Relaxed point defects in HgBe7Te8 (P-42m)

Each is one defect in a periodic cell, named by the atoms that it adds and removes. Nearby atoms may have rearranged, and its site needn't be the most stable one. Unless it was free, the lattice is the bulk crystal's, which may come from another functional.

One interstitial H atom (Be28HHg4Te32, charge +1), loosely relaxed in r2SCAN:
65
Lattice="-11.5478 0 0 0 -11.5478 0 -5.7739 -5.7739 11.5455" pbc="T T T"
Be -2.912 -2.891 0.031
Be -2.903 -8.607 0.062
Be -8.633 -2.881 0.062
H -11.007 -10.937 1.04
Te -4.213 -9.953 1.616
Te -7.351 -7.328 1.612
Te -1.554 -7.293 1.622
Te -9.976 -4.194 1.617
Te -4.228 -4.206 1.616
Te -1.58 -1.56 1.646
Te -7.315 -1.533 1.62
Te -9.893 -9.867 1.712
Be -8.595 -11.561 3.045
Be -2.892 -11.495 2.989
Be -5.763 -8.629 2.987
Be -8.652 -5.743 2.989
Be -2.887 -5.74 2.99
Be -11.514 -2.871 2.989
Be -5.76 -2.865 2.99
Be -11.578 -8.567 3.05
Te -10.112 -12.943 4.385
Te -4.335 -12.947 4.375
Te -12.968 -10.085 4.381
Te -7.183 -10.079 4.394
Te -10.108 -7.153 4.403
Te -4.344 -7.167 4.38
Te -12.978 -4.304 4.369
Te -7.197 -4.315 4.377
Be -14.424 -14.398 5.775
Be -8.653 -14.411 5.775
Be -11.536 -11.516 5.773
Be -5.756 -11.531 5.759
Be -8.654 -8.629 5.796
Be -2.888 -8.627 5.772
Be -11.557 -5.731 5.763
Be -5.769 -5.746 5.763
Te -7.191 -12.934 7.148
Te -4.342 -10.113 7.144
Te -12.963 -7.163 7.149
Te -10.143 -4.312 7.146
Te -12.963 -12.933 7.16
Te -10.121 -10.093 7.167
Te -7.188 -7.157 7.17
Te -4.349 -4.32 7.153
Be -5.752 -14.388 8.53
Be -5.754 -8.662 8.532
Be -14.416 -5.727 8.53
Be -8.695 -5.733 8.534
Be -11.536 -14.39 8.555
Be -14.425 -11.516 8.554
Be -8.654 -11.517 8.558
Be -11.539 -8.624 8.558
Te -13.122 -15.707 9.908
Te -7.416 -15.622 9.887
Te -15.747 -13.088 9.92
Te -9.957 -13.094 9.94
Te -13.131 -9.925 9.925
Te -7.357 -9.925 9.924
Te -15.656 -7.379 9.898
Te -9.96 -7.327 9.938
Hg -6.181 -6.146 11.038
Hg -11.544 -17.284 11.506
Be -14.408 -14.379 11.484
Hg -11.564 -11.524 11.498
Hg -5.775 -11.504 11.507

One interstitial H atom (Be28HHg4Te32, charge -1), loosely relaxed in r2SCAN:
65
Lattice="-11.5478 0 0 0 -11.5478 0 -5.7739 -5.7739 11.5455" pbc="T T T"
Be -2.878 -8.658 0
Be -8.566 -2.903 0.033
Be -2.858 -2.874 0.002
Hg -5.814 -0.104 0.012
Te -10.037 -9.886 1.527
Te -4.188 -9.999 1.569
Te -7.29 -7.329 1.606
Te -1.608 -7.283 1.566
Te -9.949 -4.216 1.601
Te -4.182 -4.197 1.594
Te -7.357 -1.595 1.634
Te -1.521 -1.551 1.595
Be -11.602 -8.584 2.894
Be -5.688 -8.622 2.947
Be -5.776 -2.881 2.926
Be -2.868 -11.541 2.966
Be -8.628 -5.773 2.976
Be -2.873 -5.74 2.971
Be -11.511 -2.882 2.963
Be -9.119 -10.935 3.511
Te -10.149 -7.176 4.312
Te -10.139 -12.985 4.415
Te -4.315 -12.99 4.36
Te -12.964 -10.114 4.357
H -9.897 -10.096 4.358
Te -7.027 -10.092 4.359
Te -4.306 -7.163 4.378
Te -12.944 -4.336 4.363
Te -7.169 -4.346 4.37
Be -9.146 -9.245 5.2
Be -11.602 -11.608 5.811
Be -5.709 -11.565 5.767
Be -14.407 -8.655 5.754
Be -11.512 -5.771 5.758
Be -5.753 -5.771 5.81
Be -14.418 -2.897 5.763
Be -8.631 -2.89 5.76
Te -7.162 -12.963 7.147
Te -12.936 -7.187 7.148
Te -13.004 -13.003 7.179
Te -10.171 -10.2 7.204
Te -4.314 -10.113 7.157
Te -7.145 -7.15 7.18
Te -10.082 -4.36 7.156
Te -4.306 -4.342 7.16
Be -11.523 -14.451 8.546
Be -5.743 -8.587 8.532
Be -5.728 -14.422 8.555
Be -8.627 -11.554 8.557
Be -14.419 -11.537 8.559
Be -11.506 -8.641 8.56
Be -14.394 -5.766 8.57
Be -8.569 -5.77 8.552
Te -13.086 -15.737 9.94
Te -7.322 -15.698 9.929
Te -15.717 -13.104 9.937
Te -9.947 -13.136 9.913
Te -13.091 -9.968 9.903
Te -7.336 -9.93 9.893
Te -15.669 -7.37 9.943
Te -9.923 -7.331 9.922
Be -14.393 -14.406 11.543
Hg -11.507 -11.53 11.497
Hg -5.771 -11.514 11.499
Hg -5.739 -5.798 11.456

One interstitial H atom (Be28HHg4Te32, atomic moments summing to 0.7 μB), loosely relaxed in r2SCAN:
65
Lattice="-11.5478 0 0 0 -11.5478 0 -5.7739 -5.7739 11.5455" pbc="T T T"
Be -2.898 -8.655 0.026
Be -8.676 -2.897 0.013
Be -2.874 -2.935 0.033
Be -8.16 -9.268 0.677
H -7.355 -10.156 1.436
Te -4.233 -9.996 1.61
Te -1.582 -7.305 1.606
Te -10.019 -4.241 1.592
Te -4.249 -4.223 1.609
Te -7.341 -1.593 1.601
Te -1.589 -1.579 1.614
Te -10.213 -9.998 1.684
Te -7.299 -7.289 1.734
Be -8.112 -10.933 2.351
Be -2.902 -11.538 2.978
Be -11.628 -8.604 3.048
Be -5.693 -8.577 3.049
Be -8.69 -5.743 3.014
Be -2.885 -5.741 2.968
Be -11.551 -2.895 2.972
Be -5.783 -2.878 2.996
Te -10.183 -13.055 4.405
Te -4.364 -12.965 4.383
Te -13.024 -10.11 4.408
Te -7.165 -10.037 4.396
Te -10.151 -7.18 4.403
Te -4.289 -7.158 4.416
Te -12.988 -4.337 4.38
Te -7.225 -4.331 4.397
Be -11.55 -11.567 5.739
Be -8.708 -14.428 5.78
Be -2.897 -14.429 5.774
Be -5.797 -11.542 5.755
Be -14.444 -8.647 5.812
Be -8.68 -8.641 5.777
Be -11.571 -5.764 5.787
Be -5.767 -5.753 5.763
Te -7.235 -12.959 7.14
Te -10.137 -10.146 7.139
Te -4.387 -10.107 7.146
Te -12.986 -12.976 7.16
Te -12.977 -7.19 7.194
Te -7.195 -7.182 7.153
Te -10.159 -4.356 7.185
Te -4.359 -4.345 7.162
Be -5.77 -14.371 8.526
Be -14.513 -11.554 8.536
Be -11.551 -8.691 8.546
Be -8.659 -5.763 8.547
Be -11.572 -14.43 8.589
Be -8.67 -11.547 8.558
Be -5.796 -8.667 8.561
Be -14.452 -5.765 8.583
Te -7.386 -15.698 9.902
Te -15.691 -13.198 9.856
Te -9.982 -13.128 9.94
Te -13.171 -9.968 9.902
Te -7.341 -10.001 9.945
Te -15.754 -7.367 9.934
Te -9.894 -7.444 9.881
Te -13.157 -15.744 9.97
Hg -17.231 -11.651 11.422
Hg -11.449 -5.858 11.378
Hg -5.852 -5.81 11.439
Hg -11.607 -11.556 11.488
